Computed properties of CuMgAlAs2 (Pmmm)

This crystal was derived from CuPbAlAs2 (Pmmm; itself a randomly generated crystal) by replacing Pb by Mg.

PBE: plane-wave DFT (GPAW), gave the structure
SevenNet-l3i5: machine-learned potential, relaxed for itself
LDA: plane-wave DFT (VASP), relaxed for itself

Computing times, on virtual CPUs of a shared Intel Xeon (Granite Rapids) server
Method | k-points | One run
PBE (GPAW) | 10×7×5 | 66 s on 2 CPUs
LDA (VASP) | 10×7×5 | not given
SevenNet-l3i5 | n/a | under 1 s on 1 CPU
One run is the wall time to compute the 5-atom cell from scratch, at fixed geometry with those k-points, plus any analysis of its bands, orbitals and charges, which differs between methods.

A machine-learned potential finds that this structure, once disturbed, distorts and gains at least 240 meV per atom. The density of states is a broadened average over interpolated bands, and can be 20% or more from the value at the Fermi level itself. In a related crystal, the density of states at E_F still moved on a denser k-mesh.

The crystal is orthorhombic (Pmmm). Its primitive cell in JSON:
{"lattice_angstrom": [[3.6987, 0.0, 0.0], [0.0, 4.3625, 0.0], [0.0, 0.0, 7.0101]], "species": ["Al", "Cu", "As", "As", "Mg"], "fractional": [[0.5, 0.5, 0.0], [0.5, 0.5, 0.5], [0.0, 0.5, 0.2571], [0.0, 0.5, 0.7429], [0.0, 0.0, 0.5]]}

Method | Formation energy (eV/atom) | Volume per atom (Å³) | Density of states at E_F (states/eV per atom)
PBE | 0.016 | 22.62 | 0.36
SevenNet-l3i5 | −0.011 | 22.37 | n/a
LDA | 0.029 | 21.16 | 0.34

It has no band gap in PBE, and the states at the Fermi level are mainly As p and Cu d.

At 0 K, SevenNet-l3i5 finds it unstable, with imaginary vibration at the zone centre (down to 36i cm⁻¹).